Relaxed structures from a DFT study of these cases:
- W on Ga's site with added H near the interface of amorphous HfO2 on amorphous InGa3Zn2O8
- W on Ga's site near the interface of amorphous HfO2 on amorphous InGa3Zn2O8

They can include metastable forms and reference structures, such as a clean host or a free molecule. Learned potentials proposed many of the starting structures, and made any amorphous part.

A periodic cell (Ga29HHf40In10O160WZn20, charge +3, net moment 1 μB), relaxed in r2SCAN:
261
Lattice="11 0 0 0 11 0 0 0 25.96" pbc="T T T"
O 6.398 8.423 0.031
Ga 0.945 4.982 0.163
O 0.689 1.461 0.431
Ga 1.909 9.428 0.566
O 4.449 10.985 0.645
O 4.609 5.795 0.721
O 0.68 8.077 0.793
Zn 4.91 1.895 0.946
O 10.356 5.921 0.938
O 3.537 8.507 0.908
In 9.783 2.484 1.05
O 7.768 10.006 1.383
O 1.921 5.624 1.651
O 7.286 5.903 1.729
Zn 7.373 0.891 1.816
Zn 7.184 7.996 1.821
In 9.851 9.865 1.904
O 1.078 10.411 1.943
Zn 5.81 4.604 2.048
O 3.259 2.001 2.078
O 6.298 2.653 2.141
Ga 4.626 9.805 2.111
Ga 1.472 1.347 2.175
Zn 2.753 3.877 2.292
Ga 0.569 6.856 2.288
In 3.553 6.837 2.439
O 9.158 7.826 2.376
O 9.444 0.927 2.489
O 8.987 3.744 2.501
O 0.875 3.166 2.553
Ga 9.013 5.615 2.551
O 5.356 8.114 2.846
O 5.85 0.092 3.053
O 1.769 7.91 3.215
O 4.215 4.79 3.278
O 3.418 10.205 3.454
Zn 7.652 2.94 3.604
O 10.707 5.815 3.569
Zn 4.121 1.064 3.652
Ga 1.586 9.737 3.733
O 1.243 0.778 4.082
Ga 0.416 4.175 4.053
O 10.343 9.683 4.087
O 8.279 6.046 4.312
In 10.137 0.851 4.529
In 9.109 7.957 4.542
Ga 6.763 10.646 4.567
O 3.704 6.898 4.71
Ga 5.556 7.842 4.717
O 7.159 8.884 4.763
O 8.047 0.984 4.953
O 10.335 3.01 5.031
O 6.749 3.593 5.111
Ga 3.701 5.01 5.08
O 3.745 2.031 5.21
O 1.881 4.619 5.167
Ga 7.381 5.205 5.641
O 1.7 9.364 5.597
O 5.985 6.383 5.743
Ga 2.796 7.972 5.898
In 1.993 1.283 6.03
O 5.92 0.183 6.142
Zn 5.211 2.841 6.089
O 4.576 8.649 6.364
O 9.764 7.862 6.54
Zn -0.001 9.353 6.529
O 10.838 0.365 6.588
Ga 7.553 1.17 6.762
Ga 10.465 3.303 6.828
O 4.205 4.433 6.809
Zn 1.746 5.035 7.162
Ga 4.687 10.316 7.157
O 1.147 2.675 7.339
O 2.116 7.057 7.335
O 3.02 0.036 7.433
O 10.797 5.018 7.359
O 8.126 5.227 7.366
Zn 5.56 7.105 7.429
O 6.428 2.379 7.564
Ga 9.6 6.383 7.615
O 9.136 2.279 7.651
O 8.287 10.732 7.758
Ga 9.938 0.553 8.273
O 6.947 7.742 8.579
O 0.215 9.745 8.609
In 7.779 3.6 8.76
Ga 4.311 4.303 8.751
Ga 7.386 9.466 8.792
Ga 1.993 10.395 8.826
O 4.459 6.447 8.885
O 5.615 10.367 8.886
O 2.466 4.612 9.048
Ga 2.819 7.257 9.021
Zn 5.604 1.424 9.11
Zn 1.43 2.76 9.209
O 4.034 2.446 9.294
O 9.864 6.967 9.399
O 3.185 9.097 9.453
O 6.03 4.468 9.631
Ga 10.226 8.733 9.861
O 1.781 0.842 9.951
O 9.918 0.894 10.127
O 7.198 1.772 10.099
In 6.114 6.532 10.288
O 8.562 9.536 10.257
O 1.715 6.819 10.405
Ga 4.66 9.722 10.481
O 0.49 3.673 10.678
O 8.698 4.226 10.664
Ga 1.88 4.92 10.869
Ga 9.311 5.971 10.943
Ga 8.268 0.556 11.076
In 3.344 1.758 11.208
Zn 0.524 0.22 11.298
O 5.756 8.512 11.256
O 0.38 9.058 11.319
Zn 7.006 3.273 11.51
O 7.822 6.891 11.46
O 4.516 0.087 11.688
O 3.152 3.752 11.678
O 4.747 6.095 11.831
In 10.001 2.905 12.046
O 10.604 6.473 12.172
W 1.487 7.759 12.24
Ga 7.485 8.591 12.271
O 3.042 8.673 12.309
O 7.473 10.472 12.438
O 8.101 1.875 12.513
O 1.995 5.946 12.63
Ga 4.352 4.603 12.729
O 10.518 0.848 12.784
O 2.179 0.865 12.752
Zn 4.854 7.599 12.95
H 9.822 7.839 12.911
O 5.845 3.523 12.973
Zn 3.425 10.445 13.321
O 9.182 8.43 13.362
O 0.84 3.397 13.456
O 9.466 4.312 13.574
Zn 9.787 10.241 13.668
Hf 0.308 5.3 13.775
O 6.688 7.887 13.855
O 0.934 8.019 13.891
Hf 6.946 0.801 14.051
Hf 1.014 1.577 14.254
O 4.218 4.76 14.592
Zn 8.282 6.885 14.721
O 4.225 7.547 14.784
O 5.635 10.304 14.913
O 5.171 1.689 14.965
O 8.334 10.772 15.009
Hf 5.902 3.614 15.101
O 0.14 10.745 15.115
O 7.642 2.451 15.21
O 2.865 10.329 15.163
O 10.264 2.169 15.338
O 1.655 5.589 15.306
O 7.291 5.163 15.418
O 10.041 5.902 15.391
Hf 9.112 3.905 15.597
Hf 5.835 8.418 15.715
O 2.236 2.069 15.75
Hf 3.556 6.081 15.959
Hf 4.391 0.302 16.325
Hf 9.533 0.628 16.343
O 7.654 7.775 16.444
Hf 1.316 9.58 16.362
O 10.717 8.107 16.721
O 2.369 7.729 16.753
Hf 0.502 6.237 16.884
O 5.377 4.032 16.998
O 0.018 4.051 16.962
O 5.123 6.869 17.126
O 4.935 9.474 17.263
Hf 1.858 3.085 17.368
O 8.494 4.371 17.527
O 10.696 10.464 17.567
O 5.791 1.036 17.711
Hf 6.94 5.718 17.659
O 2.567 10.445 17.715
O 2.335 5.146 17.791
Hf 9.066 8.568 17.854
O 9.365 1.83 17.973
O 8.166 10.365 18.047
O 3.487 2.119 18.122
Hf 3.607 8.3 18.436
O 0.917 1.871 18.599
Hf 5.311 2.959 18.786
Hf 10.072 3.664 18.813
O 10.797 5.917 18.792
O 8.182 6.945 18.774
O 1.676 7.888 19.173
Hf 10.123 0.458 19.326
O 6.068 4.959 19.289
Hf 6.679 0.274 19.435
Hf 2.808 0.635 19.456
O 3.867 6.658 19.59
O 10.047 8.614 19.627
O 7.038 2.298 19.751
Hf 1.808 5.882 19.843
O 3.63 9.668 19.981
O 4.782 1.111 20.113
O 0.858 4.054 20.134
O 8.88 4.588 20.114
O 0.921 10.837 20.159
O 4.298 3.575 20.43
Hf 9.47 6.53 20.442
O 8.485 0.128 20.486
O 9.985 2.221 20.471
Hf 0.834 8.9 20.718
O 6.302 9.875 20.942
Hf 4.81 5.463 21.085
O 2.444 1.776 21.161
O 0.402 6.848 21.284
Hf 7.754 3.382 21.353
O 8.195 7.774 21.405
Hf 0.66 2.541 21.523
O 2.709 5.728 21.644
Hf 4.499 9.168 21.849
O 6.684 5.001 21.901
Hf 8.2 9.725 21.946
Hf 4.321 2.155 22.039
O 5.392 7.291 21.987
O 10.343 9.615 22.041
O 2.398 8.54 22.061
O 9.136 5.635 22.371
O 4.302 0.072 22.524
O 6.341 2.252 22.488
O 4.31 4.117 22.877
Hf 7.301 6.734 22.944
O 8.804 2.896 22.999
O 0.586 3.65 23.136
Hf 1.753 6.854 23.073
O 0.504 1.083 23.238
O 7.292 8.766 23.565
O 8.765 10.863 23.609
Hf 9.708 4.512 23.939
Hf 10.778 10.305 23.861
O 3.265 1.83 24.048
O 0.45 8.327 23.964
O 4.354 9.009 24.011
Hf 7.216 2.24 24.421
O 3.21 6.436 24.371
O 0.411 5.904 24.485
O 5.904 6.03 24.465
Hf 4.011 10.949 24.56
O 6.152 0.378 24.654
Hf 1.358 2.286 24.687
O 8.644 6.529 24.66
Hf 4.25 4.551 24.785
O 1.974 10.425 24.984
O 8.126 3.957 25.141
Hf 7.571 10.047 25.23
O 5.522 3.06 25.375
Hf 4.737 7.542 25.356
Hf 10.298 7.462 25.395
O 10.776 3.593 25.536
O 2.432 3.922 25.531
O 9.7 9.48 25.569
Zn 7.309 5.557 25.824
O 8.261 1.294 25.927

A periodic cell (Ga29HHf40In10O160WZn20, charge +3, net moment 1 μB), relaxed in r2SCAN:
261
Lattice="11 0 0 0 11 0 0 0 25.96" pbc="T T T"
O 6.372 8.371 0.004
Ga 0.914 4.911 0.191
O 0.652 1.405 0.443
Ga 1.866 9.37 0.548
O 4.403 10.946 0.653
O 4.572 5.744 0.762
O 0.622 8.038 0.817
Zn 4.866 1.85 0.941
O 3.496 8.457 0.923
O 10.313 5.848 0.968
In 9.733 2.445 1.05
O 7.739 9.947 1.359
O 1.875 5.585 1.68
O 7.255 5.854 1.727
Zn 7.334 0.834 1.774
Zn 7.156 7.95 1.785
In 9.83 9.824 1.859
O 1.054 10.362 1.93
Zn 5.764 4.562 2.031
O 3.232 1.968 2.092
Ga 4.582 9.762 2.105
Ga 1.449 1.31 2.158
O 6.241 2.607 2.17
Zn 2.731 3.843 2.31
Ga 0.507 6.811 2.302
In 3.503 6.804 2.439
O 9.137 7.792 2.352
O 9.407 0.869 2.465
O 0.84 3.134 2.538
O 8.92 3.664 2.545
Ga 8.962 5.533 2.548
O 5.327 8.074 2.841
O 5.829 0.042 3.023
O 1.703 7.868 3.241
O 4.191 4.765 3.304
O 3.393 10.182 3.46
Zn 4.136 1.045 3.649
Zn 7.555 2.869 3.649
O 10.633 5.772 3.588
Ga 1.556 9.701 3.706
O 1.194 0.735 4.045
Ga 0.379 4.136 4.036
O 10.304 9.652 4.081
O 8.19 6.017 4.296
In 10.086 0.819 4.488
In 9.077 7.914 4.489
Ga 6.748 10.593 4.526
O 3.648 6.903 4.702
Ga 5.524 7.796 4.703
O 7.131 8.834 4.772
O 7.996 0.972 4.917
O 10.335 2.948 5.02
O 1.838 4.635 5.119
Ga 3.656 5.027 5.079
O 3.689 2.044 5.181
O 6.683 3.526 5.203
Ga 7.313 5.174 5.629
O 1.704 9.402 5.595
O 5.872 6.302 5.74
Ga 2.776 7.986 5.91
O 5.853 0.176 6.043
In 1.978 1.166 5.958
Zn 5.068 2.856 6.18
O 4.567 8.635 6.322
O 10.821 0.337 6.535
O 9.774 7.811 6.456
Zn 10.985 9.31 6.491
Ga 7.42 1.157 6.722
Ga 10.467 3.22 6.817
O 3.985 4.47 6.889
Zn 1.721 5.058 7.108
Ga 4.728 10.28 7.164
O 1.19 2.628 7.262
O 10.792 4.937 7.317
O 8.119 5.189 7.323
O 2.088 7.07 7.338
O 3.066 0.052 7.423
Zn 5.451 7.116 7.412
Ga 9.614 6.333 7.518
O 9.055 2.245 7.562
O 6.261 2.287 7.62
O 8.253 10.692 7.628
Ga 9.869 0.505 8.149
O 6.957 7.673 8.441
O 0.311 9.717 8.546
In 7.677 3.567 8.672
Ga 7.418 9.398 8.675
Ga 4.217 4.503 8.849
Ga 2.111 10.208 8.781
O 5.71 10.319 8.772
O 4.444 6.475 8.944
Zn 1.824 2.33 8.983
Ga 2.669 7.125 9.116
O 10.064 6.894 9.239
Zn 5.411 1.418 9.296
O 3.803 2.687 9.277
O 2.325 5.164 9.27
O 3.4 8.975 9.253
O 6.014 4.527 9.66
Ga 10.549 8.624 9.879
O 2 0.561 9.994
O 9.838 0.863 9.961
O 8.723 9.283 10.026
O 7.123 1.948 10.062
In 6.199 6.62 10.225
O 1.372 7.726 10.418
O 8.805 4.102 10.488
Ga 4.638 9.751 10.499
O 0.934 2.874 10.643
Ga 9.501 5.82 10.661
Ga 1.633 4.559 10.899
O 4.775 0.505 11.014
Ga 8.263 0.863 10.974
Zn 0.437 0.427 11.057
O 6.018 8.703 11.134
O 8.077 6.809 11.199
In 3.254 1.893 11.335
Zn 7.059 3.473 11.478
O 0.066 5.321 11.552
O 0.039 9.463 11.624
O 3.237 3.998 11.691
Ga 7.863 8.707 11.663
O 5.085 6.447 12.005
O 3.125 9.25 12.011
In 10.12 3.115 12.085
O 7.948 10.54 12.234
W 1.582 8.277 12.274
O 8.171 2.041 12.487
O 10.791 1.153 12.701
Ga 4.48 4.886 12.653
O 5.915 3.747 12.938
O 2.174 6.541 12.907
O 2.581 1.013 13.056
O 10.83 7.453 13.125
Zn 5.895 7.686 13.225
H 9.992 7.929 13.162
Zn 9.696 10.673 13.217
O 0.977 3.606 13.351
O 7.812 8.112 13.457
O 9.476 4.507 13.59
Zn 3.208 10.315 13.73
Hf 0.317 5.483 13.764
Hf 7.034 1.094 14.112
Hf 1.197 1.844 14.27
O 1.967 8.657 14.285
O 4.327 5.245 14.497
Zn 8.406 6.804 14.736
O 5.218 1.955 14.846
Hf 3.191 6.978 14.832
O 4.945 8.065 14.835
O 8.584 10.995 14.814
Hf 5.842 3.933 15.098
O 0.432 0.031 15.245
O 10.361 2.379 15.22
O 7.655 2.633 15.195
O 1.66 5.675 15.301
O 6.014 10.631 15.252
O 7.315 5.283 15.458
O 10.127 5.902 15.5
O 3.137 10.588 15.598
O 2.38 2.482 15.708
Hf 9.178 4.024 15.673
Hf 9.749 0.768 16.196
O 7.898 7.807 16.32
Hf 1.4 9.535 16.306
Hf 4.587 0.751 16.364
Hf 6.19 8.916 16.433
O 2.629 7.707 16.667
O 10.925 8.063 16.742
O 0.081 4.016 17.036
Hf 0.697 6.187 17.032
O 5.492 4.044 17.051
Hf 1.938 3.116 17.485
O 5.431 7.314 17.537
O 8.498 4.388 17.562
O 10.314 10.356 17.564
O 6.084 1.283 17.666
O 4.904 9.91 17.736
Hf 6.878 5.756 17.751
Hf 9.149 8.507 17.831
O 9.431 1.826 17.901
O 7.549 9.816 17.866
O 3.591 1.912 17.984
O 2.274 5.048 18.015
O 2.226 10.078 17.989
Hf 3.656 8.202 18.463
O 1.022 1.681 18.557
Hf 5.41 2.932 18.821
Hf 10.027 3.681 18.846
O 8.229 6.903 18.765
O 10.76 5.806 18.853
O 1.676 7.643 19.091
Hf 6.569 0.082 19.301
Hf 10.218 0.477 19.298
Hf 2.784 0.484 19.427
O 6.107 4.901 19.378
O 10.138 8.466 19.616
O 3.866 6.577 19.709
O 7.039 2.185 19.842
Hf 1.816 5.742 19.944
O 4.758 0.987 20.044
O 3.442 9.522 20.117
O 0.839 3.91 20.157
O 8.851 4.558 20.181
O 8.485 10.863 20.161
O 0.875 10.813 20.275
O 4.28 3.493 20.425
O 9.943 2.159 20.476
Hf 9.487 6.504 20.46
Hf 0.94 8.809 20.625
O 6.25 9.8 20.955
O 2.442 1.683 21.134
Hf 4.795 5.385 21.152
O 0.427 6.789 21.313
Hf 7.726 3.311 21.367
O 8.141 7.711 21.376
Hf 0.644 2.405 21.544
O 2.705 5.608 21.748
Hf 4.471 9.082 21.89
Hf 8.181 9.659 21.856
Hf 4.304 2.061 22.014
O 6.678 4.931 21.971
O 5.372 7.212 22.049
O 10.338 9.505 21.99
O 2.363 8.448 22.139
O 9.156 5.636 22.423
O 4.284 0.004 22.536
O 6.312 2.179 22.521
O 4.3 4.006 22.897
O 8.786 2.831 23.012
Hf 7.291 6.686 22.957
O 0.565 3.556 23.143
Hf 1.709 6.783 23.102
O 0.486 1 23.244
O 7.282 8.723 23.526
O 8.737 10.799 23.532
Hf 10.735 10.21 23.794
Hf 9.696 4.439 23.937
O 0.405 8.247 23.992
O 4.324 8.948 24.041
O 3.235 1.77 24.054
Hf 7.179 2.195 24.428
O 3.175 6.361 24.419
O 0.374 5.831 24.525
O 5.862 5.957 24.492
Hf 3.982 10.895 24.564
O 6.126 0.328 24.675
Hf 1.33 2.212 24.697
O 8.588 6.497 24.699
Hf 4.208 4.484 24.784
O 1.954 10.367 24.98
O 8.118 3.895 25.16
Hf 7.549 9.982 25.184
O 5.5 3.019 25.41
Hf 10.252 7.398 25.41
Hf 4.703 7.47 25.366
O 10.75 3.529 25.549
O 9.661 9.432 25.541
O 2.402 3.849 25.566
Zn 7.274 5.485 25.824
O 8.242 1.237 25.918

A periodic cell (Ga29HHf40In10O160WZn20, charge +3, net moment 1 μB), relaxed in r2SCAN:
261
Lattice="11 0 0 0 11 0 0 0 25.96" pbc="T T T"
O 6.374 8.376 0.006
Ga 0.919 4.918 0.179
O 0.662 1.411 0.446
Ga 1.868 9.38 0.55
O 4.391 10.951 0.649
O 4.577 5.75 0.762
O 0.612 8.058 0.823
Zn 4.87 1.852 0.942
O 3.495 8.462 0.921
O 10.319 5.859 0.962
In 9.751 2.451 1.06
O 7.75 9.952 1.358
O 1.878 5.586 1.671
O 7.26 5.857 1.728
Zn 7.345 0.843 1.763
Zn 7.159 7.956 1.786
In 9.836 9.824 1.863
O 1.064 10.369 1.941
Zn 5.765 4.566 2.024
O 3.236 1.968 2.097
Ga 4.576 9.766 2.102
Ga 1.455 1.308 2.164
O 6.25 2.615 2.165
Zn 2.73 3.842 2.294
Ga 0.515 6.815 2.297
In 3.509 6.801 2.437
O 9.133 7.792 2.363
O 9.417 0.875 2.471
O 0.841 3.129 2.546
Ga 8.969 5.55 2.55
O 8.935 3.677 2.551
O 5.325 8.077 2.84
O 5.828 0.048 3
O 1.716 7.869 3.232
O 4.188 4.754 3.3
O 3.398 10.183 3.472
Zn 7.559 2.888 3.641
O 10.645 5.778 3.584
Zn 4.136 1.046 3.658
Ga 1.561 9.698 3.718
Ga 0.379 4.14 4.037
O 1.196 0.736 4.062
O 10.302 9.66 4.082
O 8.21 6.022 4.306
In 10.089 0.826 4.498
In 9.081 7.924 4.502
Ga 6.752 10.595 4.498
O 3.65 6.882 4.702
Ga 5.52 7.795 4.699
O 7.127 8.839 4.77
O 7.999 0.97 4.912
O 10.351 2.962 5.05
O 1.83 4.63 5.134
Ga 3.647 5.008 5.076
O 3.683 2.063 5.179
O 6.702 3.535 5.205
Ga 7.332 5.183 5.64
O 1.685 9.359 5.598
O 5.887 6.307 5.736
Ga 2.768 7.955 5.91
O 5.817 0.204 5.983
In 1.964 1.212 5.966
Zn 5.079 2.865 6.168
O 4.556 8.631 6.309
O 9.773 7.825 6.474
Zn 10.986 9.321 6.524
O 10.823 0.347 6.558
Ga 7.387 1.15 6.701
Ga 10.475 3.27 6.845
O 3.985 4.454 6.895
Zn 1.738 5.024 7.135
Ga 4.694 10.3 7.105
O 1.203 2.67 7.288
O 8.127 5.209 7.344
O 3.018 0.03 7.407
O 10.799 4.976 7.395
O 2.106 7.037 7.352
Zn 5.496 7.138 7.401
O 6.265 2.295 7.611
O 9.064 2.28 7.567
Ga 9.61 6.374 7.567
O 8.228 10.712 7.631
Ga 9.831 0.561 8.138
O 6.983 7.693 8.451
O 0.303 9.695 8.579
In 7.68 3.563 8.675
Ga 7.315 9.451 8.689
O 5.655 10.353 8.693
Ga 2.098 10.2 8.797
Ga 4.243 4.472 8.855
O 4.489 6.454 8.91
Zn 1.867 2.307 8.996
Ga 2.738 7.097 9.102
Zn 5.434 1.316 9.272
O 3.844 2.644 9.294
O 2.373 5.124 9.317
O 10.018 7.001 9.302
O 3.337 8.942 9.325
O 6.028 4.513 9.685
Ga 10.357 8.781 9.905
O 2.057 0.566 10.011
O 9.827 0.833 9.961
O 7.127 1.911 10.043
O 8.571 9.392 10.095
In 6.201 6.629 10.226
O 8.796 4.136 10.503
O 1.41 7.552 10.484
O 0.782 2.855 10.567
Ga 9.461 5.856 10.705
H 0.896 6.716 10.654
Ga 4.437 9.652 10.739
Ga 1.625 4.429 10.922
Ga 8.245 0.807 10.972
O 4.844 0.42 11.063
Zn 0.471 0.53 11.052
O 5.956 8.682 11.121
O 8.052 6.853 11.251
In 3.394 1.837 11.358
Zn 7.008 3.443 11.449
O 0.157 5.478 11.451
O 0.015 9.533 11.567
O 3.229 3.915 11.711
Ga 7.755 8.719 11.771
O 5.027 6.403 11.964
In 10.052 3.089 12.087
O 3.077 9.223 12.081
O 7.91 10.556 12.316
O 8.15 2.038 12.457
W 1.388 8.253 12.489
O 10.768 1.147 12.713
Ga 4.44 4.862 12.667
O 5.877 3.72 12.918
O 2.572 1.024 13.04
O 2.267 6.564 12.994
O 10.815 7.507 13.076
O 0.956 3.653 13.234
Zn 5.763 7.602 13.243
Zn 9.753 10.577 13.185
O 9.49 4.562 13.517
O 7.597 8.12 13.533
Hf 0.324 5.544 13.726
Zn 3.181 10.31 13.727
Hf 7.082 1.027 14.1
Hf 1.198 1.902 14.224
O 1.899 8.633 14.365
O 4.349 5.219 14.516
Zn 8.445 6.853 14.682
O 5.258 1.907 14.833
O 8.654 10.964 14.81
Hf 3.199 6.923 14.885
O 4.893 8.059 14.875
Hf 5.882 3.887 15.077
O 10.376 2.428 15.178
O 7.696 2.608 15.164
O 0.491 0.09 15.251
O 1.639 5.631 15.301
O 6.058 10.592 15.252
O 7.341 5.263 15.402
O 10.132 5.928 15.459
Hf 9.178 4.06 15.64
O 3.147 10.575 15.592
O 2.37 2.554 15.655
Hf 9.794 0.804 16.169
Hf 1.373 9.559 16.338
Hf 4.627 0.704 16.355
O 7.893 7.728 16.355
Hf 6.208 8.876 16.416
O 2.589 7.684 16.699
O 10.914 8.061 16.745
O 0.087 4.03 17.03
O 5.528 4.037 17.03
Hf 0.7 6.191 17.027
Hf 1.955 3.128 17.454
O 8.518 4.399 17.535
O 5.423 7.296 17.53
O 10.356 10.364 17.53
O 6.107 1.279 17.659
Hf 6.896 5.761 17.725
O 4.929 9.895 17.717
Hf 9.153 8.498 17.836
O 9.446 1.83 17.889
O 3.606 1.908 17.943
O 7.565 9.803 17.852
O 2.28 5.051 18.014
O 2.254 10.08 17.994
O 1.04 1.693 18.533
Hf 3.659 8.204 18.461
Hf 5.425 2.933 18.803
Hf 10.043 3.683 18.834
O 8.232 6.9 18.783
O 10.768 5.816 18.851
O 1.682 7.658 19.114
Hf 6.585 0.08 19.288
Hf 10.23 0.478 19.279
Hf 2.798 0.499 19.415
O 6.116 4.905 19.357
O 10.141 8.477 19.615
O 3.87 6.579 19.701
O 7.049 2.188 19.835
Hf 1.819 5.75 19.943
O 4.769 0.993 20.026
O 3.468 9.533 20.113
O 8.499 10.863 20.146
O 0.837 3.919 20.163
O 8.861 4.554 20.169
O 0.885 10.821 20.26
O 4.294 3.494 20.411
O 9.96 2.152 20.46
Hf 9.491 6.502 20.46
Hf 0.94 8.819 20.635
O 6.263 9.808 20.949
O 2.451 1.689 21.126
Hf 4.804 5.389 21.134
O 0.429 6.794 21.319
Hf 7.732 3.317 21.36
O 8.158 7.718 21.385
Hf 0.651 2.406 21.538
O 2.713 5.615 21.744
Hf 4.484 9.09 21.884
Hf 8.189 9.668 21.853
Hf 4.314 2.067 22.005
O 6.683 4.938 21.959
O 5.379 7.217 22.039
O 10.345 9.517 21.991
O 2.373 8.457 22.136
O 9.154 5.63 22.419
O 4.299 0.012 22.532
O 6.32 2.184 22.518
O 4.306 4.009 22.889
O 8.796 2.829 23.001
Hf 7.291 6.692 22.953
O 0.571 3.556 23.142
Hf 1.718 6.79 23.097
O 0.493 1.003 23.242
O 7.274 8.734 23.519
O 8.739 10.806 23.531
Hf 10.741 10.217 23.797
Hf 9.704 4.436 23.927
O 3.239 1.774 24.048
O 0.416 8.256 23.992
O 4.326 8.954 24.039
Hf 7.186 2.2 24.425
O 3.179 6.364 24.419
O 0.378 5.837 24.516
O 5.864 5.963 24.489
Hf 3.986 10.9 24.56
O 6.131 0.335 24.683
Hf 1.337 2.215 24.695
O 8.588 6.519 24.694
Hf 4.216 4.487 24.775
O 1.955 10.376 24.979
O 8.116 3.91 25.139
Hf 7.553 9.983 25.18
O 5.504 3.022 25.408
Hf 10.257 7.403 25.404
Hf 4.705 7.476 25.364
O 10.754 3.534 25.549
O 9.663 9.437 25.536
O 2.409 3.852 25.563
Zn 7.283 5.498 25.821
O 8.254 1.253 25.919
